Relaxed crystal structures

KAg2PbTe4 (I4mm), relaxed in r2SCAN:
{"group": "I4mm", "cell": {"a": 4.458, "c": 24.304}, "sites": [["K", "2a", 0, 0, 0], ["Ag", "4b", 0, 0.5, 0.1356], ["Pb", "2a", 0, 0, 0.7658], ["Te", "2a", 0, 0, 0.2175], ["Te", "2a", 0, 0, 0.5633], ["Te", "4b", 0, 0.5, 0.3759]]}

Ag2HgSnSe4 (Pmn21), relaxed in r2SCAN:
{"group": "Pmn2_1", "cell": {"a": 8.463, "b": 7.504, "c": 7.101}, "sites": [["Ag", "4b", 0.2547, 0.3251, 0], ["Hg", "2a", 0, 0.852, -0.0213], ["Sn", "2a", 0, 0.1673, 0.4838], ["Se", "4b", 0.244, 0.3397, 0.3694], ["Se", "2a", 0, 0.8482, 0.3608], ["Se", "2a", 0, 0.1815, 0.845]]}
